Relaxed structures: Pnnm CaBr2(110) on Fd-3m Si(110)

3 cells of CaBr2(110) on 6 of Si(110), with [1-10] along [1-1-1]; the film is strained by +2.3% and −1.4% in the plane and −0.7% along its normal. The learned potential PET-MAD placed the film on the substrate, for up to three pairs of terminations. DFT then relaxed up to 6 Å on each side of the interface, with the rest of the substrate held and the rest of the film rigid, and the same atoms of each slab alone.

The interface (48 Br, 24 Ca, 12 H and 144 Si atoms), relaxed in r2SCAN+rVV10:
228
Lattice="7.6806 5.431 0 -7.6806 10.862 0 0 0 56" pbc="T T F"
H 0.008 2.223 7.157
H -1.909 4.58 7.157
H 1.932 4.58 7.157
H 5.772 4.58 7.157
H -3.832 7.654 7.157
H 0.008 7.654 7.157
H 3.848 7.654 7.157
H -5.749 10.012 7.157
H -1.909 10.011 7.157
H 1.932 10.011 7.157
H -3.832 13.085 7.157
H 0.008 13.085 7.157
Si 0.008 1.355 8.374
Si -1.913 5.451 8.373
Si 1.927 5.451 8.373
Si 5.768 5.451 8.373
Si -3.832 6.786 8.374
Si 0.008 6.786 8.374
Si 3.849 6.786 8.374
Si -5.753 10.882 8.373
Si -1.913 10.882 8.373
Si 1.928 10.882 8.373
Si -3.832 12.217 8.374
Si 0.008 12.217 8.374
Si 0.006 2.723 10.274
Si 3.846 2.723 10.274
Si -1.913 4.077 10.272
Si 1.927 4.077 10.272
Si 5.767 4.077 10.272
Si -3.834 8.154 10.274
Si 0.006 8.154 10.274
Si 3.846 8.154 10.274
Si -5.754 9.508 10.272
Si -1.914 9.508 10.272
Si 1.927 9.508 10.272
Si 0.006 13.585 10.274
Si 0.004 1.359 12.186
Si -1.918 5.435 12.187
Si 1.922 5.435 12.187
Si 5.763 5.435 12.187
Si -3.836 6.79 12.186
Si 0.004 6.79 12.186
Si 3.844 6.79 12.186
Si -5.758 10.866 12.187
Si -1.918 10.866 12.187
Si 1.922 10.866 12.187
Si -3.836 12.221 12.186
Si 0.004 12.221 12.186
Si 0 2.716 14.101
Si 3.84 2.716 14.101
Si -1.92 4.073 14.101
Si 1.92 4.073 14.101
Si 5.76 4.073 14.101
Si -3.84 8.147 14.101
Si 0 8.146 14.101
Si 3.84 8.146 14.101
Si -5.76 9.504 14.101
Si -1.92 9.504 14.101
Si 1.92 9.504 14.101
Si 0 13.578 14.101
Si 0 1.358 16.021
Si -1.92 5.431 16.021
Si 1.92 5.431 16.021
Si 5.76 5.431 16.021
Si -3.84 6.789 16.021
Si 0 6.789 16.021
Si 3.84 6.789 16.021
Si -5.76 10.862 16.021
Si -1.92 10.862 16.021
Si 1.92 10.862 16.021
Si -3.84 12.22 16.021
Si 0 12.22 16.021
Si 0 2.716 17.941
Si 3.84 2.715 17.941
Si -1.92 4.073 17.941
Si 1.92 4.073 17.941
Si 5.76 4.073 17.941
Si -3.84 8.147 17.941
Si 0 8.146 17.941
Si 3.84 8.146 17.941
Si -5.76 9.504 17.941
Si -1.92 9.504 17.941
Si 1.92 9.504 17.941
Si 0 13.578 17.941
Si 0 1.358 19.861
Si -1.92 5.431 19.861
Si 1.92 5.431 19.861
Si 5.76 5.431 19.861
Si -3.84 6.789 19.861
Si 0 6.789 19.861
Si 3.84 6.789 19.861
Si -5.76 10.862 19.861
Si -1.92 10.862 19.861
Si 1.92 10.862 19.861
Si -3.84 12.22 19.861
Si 0 12.22 19.861
Si 0 2.716 21.781
Si 3.84 2.715 21.781
Si -1.92 4.073 21.781
Si 1.92 4.073 21.781
Si 5.76 4.073 21.781
Si -3.84 8.147 21.781
Si 0 8.146 21.781
Si 3.84 8.146 21.781
Si -5.76 9.504 21.781
Si -1.92 9.504 21.781
Si 1.92 9.504 21.781
Si 0 13.578 21.781
Si 0 1.358 23.701
Si -1.92 5.431 23.701
Si 1.92 5.431 23.701
Si 5.76 5.431 23.701
Si -3.84 6.789 23.701
Si 0 6.789 23.701
Si 3.84 6.789 23.701
Si -5.76 10.862 23.701
Si -1.92 10.862 23.701
Si 1.92 10.862 23.701
Si -3.84 12.22 23.701
Si 0 12.22 23.701
Si -0.022 2.72 25.616
Si 1.917 4.031 25.556
Si -0.035 8.126 25.649
Si 3.837 8.17 25.602
Si -5.738 9.514 25.645
Si -1.943 9.498 25.615
Si -3.823 13.572 25.628
Si 0.014 13.591 25.618
Si -1.903 14.942 25.618
Si -1.93 4.102 25.657
Si -3.841 8.111 25.67
Si 1.896 9.501 25.655
Si 1.896 5.418 27.419
Si 5.851 5.436 27.525
Si 3.875 6.692 27.453
Si -1.951 10.862 27.534
Si 0.039 1.429 27.558
Si -0.028 6.714 27.551
Si -5.801 10.851 27.58
Si 1.93 10.989 27.553
Si -3.864 12.204 27.559
Si -0.05 12.233 27.574
Si -1.999 5.341 27.683
Si -3.807 6.88 27.712
Si 4.014 8.389 29.018
Si 1.826 9.195 28.999
Si 0.015 14.046 29.04
Si 3.961 2.997 29.235
Si 1.81 3.932 29.202
Si -1.97 9.276 29.252
Si 5.815 4.39 29.643
Si -0.059 7.939 29.555
Si 0.011 2.479 29.676
Si -1.777 4.062 29.738
Si -5.743 9.715 29.663
Si -3.957 8.116 29.759
Br 2.076 5.658 30.885
Br -1.069 10.642 31.055
Br -4.046 12.95 31.432
Ca -7.198 11.156 32.107
Br 2.693 9.938 32.29
Ca 0.36 8.233 32.621
Br 0.134 13.582 32.677
Br 5.299 6.383 32.793
Ca -4.706 7.431 32.765
Ca -2.096 3.815 32.853
Ca 3.05 4.578 33.279
Br -1.932 6.676 33.26
Br 0.653 3.017 33.448
Ca -2.139 11.825 33.389
Br -4.503 10.213 33.464
Br 1.801 6.72 34.654
Br -0.457 10.049 34.747
Br -2.891 14.029 34.913
Br 5.166 8.97 35.709
Br -7.516 10.81 35.736
Br 2.647 12.517 35.684
Br 1.322 3.471 37.339
Br -1.238 7.091 37.339
Br -3.799 10.712 37.339
Ca -1.011 1.827 37.589
Ca -3.571 5.448 37.589
Ca 1.547 6.352 37.589
Ca -6.131 9.068 37.589
Ca -1.013 9.972 37.589
Ca -3.573 13.593 37.589
Br 4.337 5.615 37.837
Br 1.777 9.235 37.837
Br -0.784 12.856 37.837
Br -2.153 3.724 39.464
Br -4.713 7.345 39.464
Br -7.273 10.966 39.464
Br 1.239 6.143 40.448
Br -1.321 9.764 40.448
Br -3.881 13.385 40.448
Br 4.991 6.065 42.073
Br 2.431 9.686 42.073
Br -0.129 13.307 42.073
Ca -2.464 3.515 42.323
Ca 2.659 4.421 42.323
Ca -5.024 7.136 42.323
Ca 0.099 8.042 42.323
Ca -7.584 10.756 42.323
Ca -2.462 11.663 42.323
Br 0.325 2.778 42.572
Br -2.235 6.399 42.572
Br -4.795 10.02 42.572
Br 1.665 6.434 44.154
Br -0.895 10.055 44.154
Br -3.456 13.675 44.154
Br 4.838 8.671 45.179
Br 2.277 12.292 45.179
Br -0.283 15.913 45.179
Br 1.095 3.312 46.577
Br -1.465 6.933 46.577
Br -4.025 10.554 46.577
Ca 1.278 6.159 46.916
Ca -1.282 9.779 46.916
Ca -3.842 13.4 46.916
Ca 6.405 7.063 47.142
Ca 3.845 10.684 47.142
Ca 1.285 14.304 47.142
Br 3.974 5.347 47.653
Br 1.414 8.967 47.653
Br -1.146 12.588 47.653
Br -2.204 3.69 48.845
Br -4.764 7.311 48.845
Br -7.324 10.932 48.845

The strained slab of Pnnm CaBr2(110) alone (48 Br and 24 Ca atoms), relaxed in r2SCAN+rVV10:
72
Lattice="7.6806 5.431 0 -7.6806 10.862 0 0 0 32" pbc="T T F"
Br 1.34 6.2 7.11
Br -1.22 9.82 7.11
Br -3.781 13.441 7.11
Br 5.392 6.357 8.299
Br 2.832 9.978 8.299
Br 0.271 13.599 8.299
Ca 2.962 4.633 8.814
Ca 0.402 8.254 8.814
Ca -2.158 11.874 8.814
Ca -2.159 3.735 9.041
Ca -4.719 7.355 9.041
Ca -7.279 10.976 9.041
Br 0.591 2.962 9.374
Br -1.969 6.583 9.374
Br -4.529 10.203 9.374
Br 1.969 6.65 10.777
Br -0.591 10.27 10.777
Br -3.151 13.891 10.777
Br 5.142 8.897 11.803
Br 2.582 12.518 11.803
Br 0.022 16.139 11.803
Br 1.361 3.503 13.384
Br -1.199 7.124 13.384
Br -3.76 10.745 13.384
Ca -0.972 1.86 13.634
Ca -3.532 5.48 13.634
Ca 1.586 6.384 13.634
Ca -6.092 9.101 13.634
Ca -0.974 10.005 13.634
Ca -3.534 13.625 13.634
Br 4.376 5.647 13.882
Br 1.815 9.268 13.882
Br -0.745 12.889 13.882
Br -2.114 3.757 15.509
Br -4.674 7.378 15.509
Br -7.234 10.998 15.509
Br 1.278 6.176 16.493
Br -1.282 9.796 16.493
Br -3.842 13.417 16.493
Br 5.03 6.098 18.118
Br 2.47 9.719 18.118
Br -0.09 13.339 18.118
Ca -2.425 3.548 18.368
Ca 2.698 4.454 18.368
Ca -4.985 7.168 18.368
Ca 0.137 8.075 18.368
Ca -7.546 10.789 18.368
Ca -2.423 11.695 18.368
Br 0.364 2.811 18.616
Br -2.196 6.432 18.616
Br -4.756 10.052 18.616
Br 1.704 6.466 20.199
Br -0.857 10.087 20.199
Br -3.417 13.708 20.199
Br 4.877 8.704 21.224
Br 2.316 12.325 21.224
Br -0.244 15.945 21.224
Br 1.134 3.345 22.622
Br -1.426 6.966 22.622
Br -3.986 10.586 22.622
Ca 1.317 6.191 22.961
Ca -1.243 9.812 22.961
Ca -3.803 13.432 22.961
Ca 6.444 7.095 23.186
Ca 3.884 10.716 23.186
Ca 1.324 14.337 23.186
Br 4.013 5.379 23.697
Br 1.453 9 23.697
Br -1.107 12.62 23.697
Br -2.165 3.723 24.89
Br -4.725 7.343 24.89
Br -7.285 10.964 24.89
